Relaxed structures: P-3m1 Ge2As2Te5(0001) on F-43m InP(111)A

4 cells of Ge2As2Te5(0001) on 4 of InP(111)A, with [2-1-10] along [10-1]; the film is strained by +1.2% and +1.2% in the plane and −1.0% along its normal. The learned potential PET-MAD placed the film on the substrate, for up to three pairs of terminations. DFT then relaxed up to 6 Å on each side of the interface, with the rest of the substrate held and the rest of the film rigid, and the same atoms of each slab alone.

The interface (16 As, 16 Ge, 28 In, 28 P and 40 Te atoms), relaxed in r2SCAN+rVV10:
128
Lattice="8.3241 0 0 4.162 7.2089 0 0 0 69.12" pbc="T T F"
P 8.28 2.431 7.249
P 6.242 5.951 7.248
P 4.209 2.432 7.252
In 0.385 0.223 8.35
In 3.786 0.215 8.342
In 2.081 3.165 8.348
In 6.245 3.604 8.325
P 6.245 3.603 10.886
P 10.407 3.626 10.859
P 8.344 7.197 10.858
P 12.468 7.197 10.86
In 2.082 1.201 11.725
In 6.243 1.217 11.71
In 4.178 4.798 11.709
In 8.311 4.798 11.709
P 2.081 1.202 14.265
P 6.243 1.202 14.265
P 4.162 4.806 14.265
P 8.324 4.806 14.265
In 4.162 2.403 15.115
In 8.324 2.403 15.115
In 6.243 6.007 15.115
In 10.405 6.007 15.115
P 4.162 2.403 17.664
P 8.324 2.403 17.664
P 6.243 6.007 17.664
P 10.405 6.007 17.664
In 0 0 18.513
In 4.162 0 18.513
In 2.081 3.604 18.513
In 6.243 3.604 18.513
P 0 0 21.062
P 4.162 0 21.062
P 2.081 3.604 21.062
P 6.243 3.604 21.062
In 2.081 1.202 21.911
In 6.243 1.202 21.911
In 4.162 4.806 21.911
In 8.324 4.806 21.911
P 2.081 1.202 24.46
P 6.243 1.202 24.46
P 4.162 4.806 24.46
P 8.324 4.806 24.46
In 4.163 2.404 25.331
In 8.325 2.413 25.277
In 6.243 6.004 25.324
In 10.397 5.997 25.279
P 8.294 2.321 27.809
P 10.319 5.805 27.818
P 4.201 2.345 27.912
P 6.204 5.961 27.902
In 12.342 7.079 28.586
In 8.334 7.122 28.691
In 2.053 3.407 28.806
In 6.279 3.556 28.784
P 7.763 0.842 30.903
Te 1.881 1.142 31.234
Te 4.979 0.527 31.482
Te 7.229 4.229 31.541
Te 3.175 4.341 31.525
As 11.342 6.729 32.718
As 9.698 3.118 33.163
As 7.29 6.555 33.171
As 5.433 3.172 33.301
Te 3.111 1.883 34.916
Te 7.278 1.896 34.922
Te 5.168 5.49 34.918
Te 9.305 5.48 35.007
Ge 1.007 0.664 36.642
Ge 5.169 0.664 36.642
Ge 3.088 4.269 36.642
Ge 7.25 4.269 36.642
Te 5.17 3.071 38.402
Te 9.332 3.071 38.402
Te 7.251 6.675 38.402
Te 11.413 6.675 38.402
Ge 3.089 1.866 40.161
Ge 7.251 1.866 40.161
Ge 5.17 5.47 40.161
Ge 9.332 5.47 40.161
Te 1.009 0.667 41.844
Te 5.171 0.667 41.844
Te 3.09 4.272 41.844
Te 7.252 4.272 41.844
As 5.17 3.067 43.696
As 9.332 3.067 43.696
As 7.251 6.671 43.696
As 11.413 6.671 43.696
Te 3.09 1.868 45.204
Te 7.252 1.868 45.204
Te 5.171 5.473 45.204
Te 9.333 5.473 45.204
Te 1.006 0.666 48.318
Te 5.168 0.666 48.318
Te 3.087 4.271 48.318
Te 7.249 4.271 48.318
As 5.168 3.067 49.826
As 9.33 3.067 49.826
As 7.249 6.671 49.826
As 11.411 6.671 49.826
Te 3.088 1.869 51.678
Te 7.25 1.869 51.678
Te 5.169 5.473 51.678
Te 9.331 5.473 51.678
Ge 1.007 0.664 53.359
Ge 5.169 0.664 53.359
Ge 3.088 4.269 53.359
Ge 7.25 4.269 53.359
Te 5.17 3.071 55.12
Te 9.332 3.071 55.12
Te 7.251 6.675 55.12
Te 11.413 6.675 55.12
Ge 3.089 1.866 56.879
Ge 7.251 1.866 56.879
Ge 5.17 5.47 56.879
Ge 9.332 5.47 56.879
Te 1.013 0.667 58.557
Te 5.175 0.667 58.557
Te 3.094 4.271 58.557
Te 7.256 4.271 58.557
As 5.17 3.064 60.365
As 9.331 3.064 60.365
As 7.25 6.669 60.365
As 11.413 6.669 60.365
Te 3.091 1.869 61.904
Te 7.253 1.869 61.904
Te 5.172 5.474 61.904
Te 9.334 5.474 61.904

The strained slab of P-3m1 Ge2As2Te5(0001) alone (16 As, 16 Ge and 40 Te atoms), relaxed in r2SCAN+rVV10:
72
Lattice="8.3241 0 0 4.162 7.2089 0 0 0 44.8" pbc="T T F"
Te 1.032 0.619 7.22
Te 5.194 0.619 7.221
Te 3.112 4.224 7.221
Te 7.274 4.223 7.22
As 5.073 2.95 8.738
As 9.235 2.949 8.737
As 7.153 6.553 8.738
As 11.315 6.554 8.739
Te 3.128 1.83 10.574
Te 7.29 1.83 10.575
Te 5.209 5.435 10.575
Te 9.371 5.434 10.575
Ge 0.985 0.589 12.282
Ge 5.147 0.589 12.282
Ge 3.066 4.194 12.282
Ge 7.228 4.194 12.282
Te 5.148 2.996 14.043
Te 9.31 2.996 14.043
Te 7.229 6.6 14.043
Te 11.391 6.6 14.043
Ge 3.067 1.791 15.802
Ge 7.229 1.791 15.802
Ge 5.148 5.395 15.802
Ge 9.31 5.395 15.802
Te 0.987 0.592 17.484
Te 5.149 0.592 17.484
Te 3.068 4.197 17.484
Te 7.23 4.197 17.484
As 5.148 2.992 19.336
As 9.31 2.992 19.336
As 7.229 6.596 19.336
As 11.391 6.596 19.336
Te 3.068 1.793 20.845
Te 7.23 1.793 20.845
Te 5.149 5.398 20.845
Te 9.311 5.398 20.845
Te 0.984 0.591 23.958
Te 5.146 0.591 23.958
Te 3.065 4.196 23.958
Te 7.227 4.196 23.958
As 5.146 2.992 25.466
As 9.309 2.992 25.466
As 7.227 6.596 25.466
As 11.39 6.596 25.466
Te 3.066 1.794 27.319
Te 7.228 1.794 27.319
Te 5.147 5.398 27.319
Te 9.309 5.398 27.319
Ge 0.985 0.589 29
Ge 5.147 0.589 29
Ge 3.066 4.194 29
Ge 7.228 4.194 29
Te 5.148 2.996 30.76
Te 9.31 2.996 30.76
Te 7.229 6.6 30.76
Te 11.391 6.6 30.76
Ge 3.067 1.791 32.519
Ge 7.229 1.791 32.519
Ge 5.148 5.395 32.519
Ge 9.31 5.395 32.519
Te 0.991 0.592 34.197
Te 5.153 0.592 34.197
Te 3.072 4.197 34.197
Te 7.234 4.197 34.197
As 5.148 2.989 36.005
As 9.31 2.989 36.005
As 7.229 6.594 36.005
As 11.391 6.594 36.005
Te 3.069 1.794 37.544
Te 7.231 1.794 37.544
Te 5.15 5.399 37.544
Te 9.312 5.399 37.544

The interface (16 As, 16 Ge, 28 In, 28 P and 40 Te atoms), relaxed in r2SCAN+rVV10:
128
Lattice="8.3241 0 0 4.162 7.2089 0 0 0 69.12" pbc="T T F"
In 2.091 1.187 6.903
P 10.403 6.005 7.982
P 4.055 2.339 8.198
P 8.444 2.329 8.19
P 6.247 6.134 8.202
In 6.249 3.601 8.715
In 10.407 3.769 9.125
In 8.472 7.127 9.129
In 12.339 7.119 9.126
P 6.243 3.603 11.409
P 2.084 3.61 11.654
P 4.159 7.205 11.653
P 8.328 7.207 11.655
In 2.081 1.202 12.423
In 6.243 1.202 12.423
In 4.162 4.806 12.423
In 8.324 4.806 12.423
P 2.081 1.202 14.972
P 6.243 1.202 14.972
P 4.162 4.806 14.972
P 8.324 4.806 14.972
In 4.162 2.403 15.821
In 8.324 2.403 15.821
In 6.243 6.007 15.821
In 10.405 6.007 15.821
P 4.162 2.403 18.37
P 8.324 2.403 18.37
P 6.243 6.007 18.37
P 10.405 6.007 18.37
In 0 0 19.219
In 4.162 0 19.219
In 2.081 3.604 19.219
In 6.243 3.604 19.219
P 0 0 21.768
P 4.162 0 21.768
P 2.081 3.604 21.768
P 6.243 3.604 21.768
In 2.081 1.202 22.618
In 6.243 1.202 22.618
In 4.162 4.806 22.618
In 8.324 4.806 22.618
P 2.081 1.202 25.158
P 6.261 1.207 25.157
P 4.175 4.82 25.157
P 8.339 4.816 25.19
In 4.169 2.408 25.963
In 8.332 2.393 26.064
In 6.237 6.021 26.063
In 10.437 6.027 26.064
P 4.169 2.41 28.544
P 8.336 2.129 28.635
P 6.012 6.156 28.636
P 10.711 6.186 28.631
In 6.386 3.688 28.848
In 10.277 3.715 28.835
In 8.354 7.049 28.834
Te 0.074 0.017 31.798
Te 4.227 0.018 31.96
Te 2.15 3.616 31.961
Te 6.308 3.617 31.969
As 8.323 2.288 33.43
As 6.167 6.018 33.428
As 10.425 5.987 33.436
As 4.163 2.37 33.497
Te 2.153 1.219 35.264
Te 6.324 1.224 35.266
Te 4.241 4.83 35.264
Te 8.416 4.834 35.301
Ge 2.115 3.596 36.989
Ge 6.277 3.596 36.989
Ge 4.196 7.201 36.989
Ge 8.358 7.201 36.989
Te 4.196 2.398 38.749
Te 8.358 2.398 38.749
Te 6.277 6.003 38.749
Te 10.44 6.003 38.749
Ge 2.116 1.194 40.508
Ge 6.278 1.194 40.508
Ge 4.197 4.798 40.508
Ge 8.359 4.798 40.508
Te 2.116 3.6 42.191
Te 6.279 3.6 42.191
Te 4.197 7.204 42.191
Te 8.359 7.204 42.191
As 4.197 2.395 44.042
As 8.359 2.395 44.042
As 6.278 5.999 44.042
As 10.44 5.999 44.042
Te 2.117 1.196 45.551
Te 6.279 1.196 45.551
Te 4.198 4.801 45.551
Te 8.36 4.801 45.551
Te 2.114 3.599 48.665
Te 6.276 3.599 48.665
Te 4.195 7.203 48.665
Te 8.357 7.203 48.665
As 4.195 2.395 50.173
As 8.357 2.395 50.173
As 6.276 5.999 50.173
As 10.438 5.999 50.173
Te 2.115 1.197 52.025
Te 6.277 1.197 52.025
Te 4.196 4.801 52.025
Te 8.358 4.801 52.025
Ge 2.115 3.596 53.706
Ge 6.277 3.596 53.706
Ge 4.196 7.201 53.706
Ge 8.358 7.201 53.706
Te 4.196 2.398 55.467
Te 8.358 2.398 55.467
Te 6.277 6.003 55.467
Te 10.44 6.003 55.467
Ge 2.116 1.194 57.225
Ge 6.278 1.194 57.225
Ge 4.197 4.798 57.225
Ge 8.359 4.798 57.225
Te 2.121 3.599 58.904
Te 6.283 3.599 58.904
Te 4.202 7.204 58.904
Te 8.364 7.204 58.904
As 4.196 2.392 60.711
As 8.358 2.392 60.711
As 6.277 5.997 60.711
As 10.439 5.997 60.711
Te 2.117 1.197 62.25
Te 6.279 1.197 62.25
Te 4.198 4.802 62.25
Te 8.361 4.802 62.25
